Relaxed structures from a DFT study of Cd on Ga's site at the intrinsic stacking fault on (111) in GaN (F-43m)

They can include metastable forms and reference structures, such as a clean host or a free molecule. Learned potentials proposed many of the starting structures, and made any amorphous part.

A guest at one site (CdGa95N96, charge -1), relaxed in r2SCAN:
192
Lattice="9.543 -5.5097 0 0 11.0193 0 0 0 20.7713" pbc="T T T"
Ga 4.774 -2.753 0
Ga 3.186 -0.002 0.032
Ga 6.362 -0.002 0
Ga 1.591 2.761 0.032
Ga 7.951 2.756 0
Ga 0.002 5.511 0
Ga 3.18 5.511 0
Ga 6.363 5.508 0
Ga 9.539 5.507 0.032
N 4.778 -2.756 1.957
N 7.957 -2.757 1.953
N 3.202 -0.011 1.995
N 6.367 -0.004 1.957
N 1.591 2.778 1.995
N 4.768 2.753 1.953
N 7.947 2.754 1.957
N 0.002 5.516 1.957
N 3.18 5.516 1.957
N 6.358 5.506 1.957
N 9.523 5.498 1.995
N 1.591 8.269 1.953
Ga 6.367 -3.676 2.594
Ga 1.591 -0.914 2.603
Ga 4.783 -0.924 2.613
Ga 7.958 -0.92 2.594
Ga 0.004 1.835 2.603
Ga 3.178 1.835 2.603
Ga 6.358 1.833 2.594
Ga 1.591 4.605 2.613
Ga 4.767 4.59 2.594
Ga 7.942 4.585 2.613
Ga 0 7.352 2.594
Ga 3.182 7.352 2.594
N 6.365 -3.675 4.549
N 7.956 -0.919 4.549
N 6.36 1.835 4.549
N 4.769 4.591 4.549
N 0 7.349 4.549
N 3.182 7.349 4.549
N 1.591 -0.919 4.559
N 4.78 -0.922 4.564
N -0.001 1.838 4.559
N 3.183 1.838 4.559
N 1.591 4.601 4.564
N 7.945 4.587 4.564
Ga 7.953 -4.593 5.197
Ga 3.183 -1.835 5.197
Ga 6.369 -1.84 5.198
Ga 1.591 0.919 5.197
Ga 4.772 0.917 5.197
Ga 7.953 0.919 5.19
Ga 0.002 3.674 5.197
Ga 3.18 3.674 5.197
Ga 6.356 3.67 5.198
Ga 1.591 6.435 5.198
Ga 4.772 6.428 5.19
Ga -0.001 9.184 5.197
N 7.953 -4.591 7.147
N 3.182 -1.837 7.147
N 6.365 -1.838 7.147
N 1.591 0.919 7.147
N 4.773 0.918 7.147
N 7.953 0.919 7.14
N 0 3.674 7.147
N 3.182 3.674 7.147
N 6.36 3.672 7.147
N 1.591 6.431 7.147
N 4.772 6.428 7.14
N 0 9.183 7.147
Ga 4.773 -2.756 7.791
Ga 7.954 -2.755 7.795
Ga 0 0 7.793
Ga 3.182 0 7.793
Ga 6.364 0 7.791
Ga 1.591 2.755 7.793
Ga 4.771 2.754 7.795
Ga 7.953 2.754 7.791
Ga 0 5.511 7.791
Ga 3.182 5.511 7.791
Ga 6.361 5.51 7.791
Ga 1.591 8.266 7.795
N 7.952 -2.754 9.739
N 0.001 0 9.737
N 3.182 0 9.737
N 6.363 0.002 9.735
N 9.542 0 9.735
N 1.591 2.755 9.737
N 4.773 2.756 9.739
N 7.954 2.754 9.735
N 3.183 5.51 9.735
N 6.362 5.512 9.735
N 1.591 8.264 9.739
N 4.771 8.263 9.735
Ga 7.953 -4.591 10.386
Ga 3.182 -1.836 10.386
Ga 6.359 -1.834 10.383
Ga 1.591 0.919 10.387
Ga 4.772 0.918 10.386
Ga 7.953 0.919 10.39
Ga 0.001 3.674 10.386
Ga 3.181 3.674 10.386
Ga 6.366 3.675 10.383
Ga 1.591 6.424 10.383
Ga 4.772 6.428 10.39
Ga 0 9.183 10.386
N 7.953 -4.59 12.326
N 3.18 -1.837 12.326
N 6.352 -1.83 12.322
N 1.591 0.919 12.327
N 4.771 0.92 12.326
N 7.953 0.919 12.333
N -0.001 3.672 12.326
N 3.182 3.672 12.326
N 6.373 3.679 12.322
N 1.591 6.416 12.322
N 4.772 6.428 12.333
N 0.002 9.183 12.326
Ga 4.768 -2.752 12.984
Ga 7.943 -2.749 12.967
Ga 0.001 0.001 12.981
Ga 3.181 0.001 12.981
Ga 6.359 0.003 12.984
Ga 1.591 2.754 12.981
Ga 4.782 2.761 12.967
Ga 7.957 2.757 12.984
Ga 0 5.505 12.984
Ga 3.182 5.505 12.984
Ga 6.366 5.512 12.984
Ga 1.591 8.253 12.967
N 7.927 -2.74 14.893
N 0.003 0.002 14.92
N 3.179 0.002 14.92
N 6.355 0.007 14.927
N 9.541 -0.009 14.927
N 1.591 2.752 14.92
N 4.798 2.77 14.893
N 7.962 2.758 14.927
N 3.184 5.501 14.927
N 6.369 5.517 14.927
N 1.591 8.235 14.893
N 4.763 8.267 14.927
Ga 6.358 -3.665 15.58
Ga 9.52 -3.659 15.563
Ga 4.763 -0.913 15.584
Ga 7.944 -0.918 15.58
Ga 6.367 1.845 15.58
Ga 3.205 1.851 15.563
Ga 1.591 4.582 15.584
Ga 4.781 4.591 15.58
Ga 7.962 4.597 15.584
Ga 0.005 7.338 15.58
Ga 3.177 7.338 15.58
Ga 1.591 10.074 15.563
N 9.363 -3.569 17.45
N 4.767 -0.915 17.529
N 7.927 -0.894 17.526
N 6.396 1.847 17.526
N 9.536 1.802 17.526
N 3.362 1.941 17.45
N 1.591 4.586 17.529
N 4.798 4.615 17.526
N 7.957 4.594 17.529
N 3.189 7.312 17.526
N 6.329 7.357 17.526
N 1.591 9.893 17.45
Ga 7.929 -4.578 18.165
Ga 6.356 -1.833 18.171
Ga 9.52 -1.822 18.165
Cd 1.591 0.919 18.181
Ga 4.796 0.932 18.165
Ga 7.953 0.919 18.177
Ga 3.205 3.688 18.165
Ga 6.369 3.677 18.171
Ga 1.591 6.421 18.171
Ga 4.772 6.428 18.177
Ga 0 9.156 18.165
Ga 3.182 9.156 18.165
N 3.186 -1.837 20.129
N 6.365 -1.838 20.128
N 4.775 0.915 20.129
N 7.953 0.919 20.134
N 0.002 3.678 20.129
N 3.18 3.678 20.129
N 6.36 3.672 20.128
N 9.539 3.673 20.129
N 1.591 6.431 20.128
N 4.772 6.428 20.134
N 7.95 6.425 20.129
N 1.591 0.919 20.361
Ga 7.959 -2.758 20.765
Ga 4.766 2.752 20.765
Ga 1.591 8.272 20.765

A guest at one site (CdGa95N96, charge -1), relaxed in r2SCAN:
192
Lattice="9.543 -5.5097 0 0 11.0193 0 0 0 20.7713" pbc="T T T"
Cd 0 0.001 0.006
Ga 6.362 0.001 0.003
Ga 3.181 5.511 0.003
N 4.774 -2.755 1.954
N 7.954 -2.749 1.955
N 3.184 -0.002 1.955
N 6.362 0.001 1.96
N 1.589 2.761 1.955
N 4.769 2.755 1.954
N 7.948 2.755 1.955
N 0 5.514 1.954
N 3.181 5.511 1.96
N 6.359 5.507 1.955
N 1.595 8.265 1.955
N 0 0.001 2.187
Ga 6.368 -3.675 2.592
Ga 1.595 -0.92 2.629
Ga 4.771 -0.919 2.597
Ga 7.954 -0.916 2.597
Ga 0 1.843 2.629
Ga 3.175 1.834 2.592
Ga 6.36 1.839 2.597
Ga 1.589 4.593 2.597
Ga 4.772 4.591 2.597
Ga 7.948 4.59 2.629
Ga 3.182 7.349 2.597
Ga 0 7.354 2.592
N 6.365 -3.674 4.551
N 1.61 -0.929 4.592
N 4.776 -0.921 4.554
N 7.954 -0.911 4.554
N 3.177 1.836 4.551
N 6.356 1.836 4.554
N 0 1.861 4.592
N 1.589 4.598 4.554
N 4.767 4.589 4.554
N 7.932 4.581 4.592
N 3.186 7.346 4.554
N 0 7.351 4.551
Ga 7.956 -4.592 5.2
Ga 3.192 -1.842 5.21
Ga 6.367 -1.837 5.192
Ga 1.587 0.917 5.2
Ga 4.767 0.916 5.192
Ga 7.952 0.925 5.192
Ga 0 3.687 5.21
Ga 3.176 3.672 5.192
Ga 6.351 3.668 5.21
Ga 1.591 6.434 5.192
Ga 4.776 6.426 5.192
Ga 0 9.188 5.2
N 6.364 -1.836 7.146
N 4.77 0.918 7.146
N 7.952 0.922 7.146
N 3.179 3.674 7.146
N 1.591 6.431 7.146
N 4.773 6.427 7.146
N 7.951 -4.589 7.156
N 3.189 -1.84 7.161
N 1.592 0.92 7.156
N 0 3.683 7.161
N 6.354 3.67 7.161
N 0 9.183 7.156
Ga 4.777 -2.757 7.797
Ga 7.954 -2.753 7.795
Ga 0 0.001 7.795
Ga 3.181 0 7.795
Ga 6.362 0.001 7.79
Ga 1.589 2.757 7.795
Ga 4.765 2.753 7.797
Ga 7.951 2.757 7.795
Ga 0 5.518 7.797
Ga 3.181 5.511 7.79
Ga 6.362 5.509 7.795
Ga 1.592 8.266 7.795
N 4.774 -2.755 9.744
N 7.952 -2.753 9.743
N 0 0.001 9.743
N 3.182 0.001 9.743
N 6.362 0.001 9.739
N 1.591 2.757 9.743
N 4.769 2.755 9.744
N 7.952 2.755 9.743
N 0 5.514 9.744
N 3.181 5.511 9.739
N 6.361 5.511 9.743
N 1.591 8.265 9.743
Ga 7.952 -4.59 10.387
Ga 3.181 -1.836 10.384
Ga 6.363 -1.834 10.388
Ga 1.591 0.92 10.387
Ga 4.772 0.918 10.388
Ga 7.951 0.92 10.388
Ga 0 3.675 10.384
Ga 3.18 3.675 10.388
Ga 6.361 3.674 10.384
Ga 1.592 6.429 10.388
Ga 4.771 6.428 10.388
Ga 0 9.184 10.387
N 7.952 -4.59 12.331
N 3.179 -1.834 12.328
N 6.361 -1.834 12.333
N 1.59 0.919 12.331
N 4.773 0.919 12.333
N 7.952 0.918 12.333
N 0 3.672 12.328
N 3.182 3.675 12.333
N 6.364 3.675 12.328
N 1.591 6.428 12.333
N 4.77 6.429 12.333
N 0 9.184 12.331
Ga 4.767 -2.751 12.977
Ga 7.953 -2.754 12.978
Ga 0 0.001 12.979
Ga 3.181 0.001 12.978
Ga 6.362 0.001 12.985
Ga 1.59 2.756 12.978
Ga 4.775 2.758 12.977
Ga 7.952 2.756 12.978
Ga 0 5.506 12.977
Ga 3.181 5.511 12.985
Ga 6.362 5.51 12.978
Ga 1.591 8.266 12.978
N 7.951 -2.755 14.92
N 4.761 -2.748 14.917
N 0 0.001 14.922
N 3.18 0.003 14.92
N 6.362 0.001 14.93
N 1.591 2.755 14.92
N 4.781 2.762 14.917
N 7.954 2.756 14.92
N 0 5.499 14.917
N 3.181 5.511 14.93
N 6.363 5.512 14.92
N 1.589 8.265 14.92
Ga 6.352 -3.666 15.564
Ga 1.59 -0.917 15.578
Ga 4.767 -0.914 15.581
Ga 7.952 -0.922 15.581
Ga 0 1.837 15.578
Ga 3.191 1.843 15.564
Ga 6.366 1.84 15.581
Ga 1.591 4.588 15.581
Ga 4.776 4.595 15.581
Ga 7.953 4.593 15.578
Ga 0 7.336 15.564
Ga 3.177 7.35 15.581
N 6.336 -3.657 17.49
N 1.588 -0.916 17.517
N 4.764 -0.91 17.524
N 7.95 -0.927 17.524
N 0 1.835 17.517
N 6.371 1.841 17.524
N 3.207 1.853 17.49
N 1.593 4.583 17.524
N 4.779 4.599 17.524
N 7.955 4.594 17.517
N 0 7.318 17.49
N 3.172 7.35 17.524
Ga 7.929 -4.576 18.16
Ga 3.172 -1.83 18.181
Ga 6.352 -1.836 18.177
Ga 1.614 0.933 18.16
Ga 4.776 0.928 18.177
Ga 7.957 0.911 18.177
Ga 0 3.664 18.181
Ga 3.19 3.674 18.177
Ga 6.371 3.679 18.181
Ga 1.585 6.421 18.177
Ga 4.767 6.437 18.177
Ga 0 9.156 18.16
N 7.772 -4.486 20.047
N 1.771 1.024 20.047
N 0 8.975 20.047
N 3.176 -1.833 20.127
N 6.336 -1.812 20.123
N 4.805 0.93 20.123
N 7.945 0.885 20.123
N 0 3.669 20.127
N 3.207 3.698 20.123
N 6.367 3.677 20.127
N 1.598 6.395 20.123
N 4.738 6.44 20.123
Ga 4.765 -2.75 20.768
Ga 7.929 -2.739 20.763
Ga 3.205 0.014 20.763
Ga 7.952 2.729 20.763
Ga 1.614 2.77 20.763
Ga 4.778 2.76 20.768
Ga 0 5.504 20.768
Ga 6.338 5.524 20.763
Ga 1.591 8.239 20.763
